Relaxed crystal structures

CrMoO4 (P21/c), relaxed in r2SCAN+U:
{"group": "P2_1/c", "cell": {"a": 6.104, "b": 4.56, "c": 5.506, "beta": 123.92}, "sites": [["Cr", "2a", 0, 0, 0], ["Mo", "2b", 0.5, 0, 0], ["O", "4e", 0.1541, 0.3066, 0.3061], ["O", "4e", 0.6521, 0.3035, 0.3006]]}
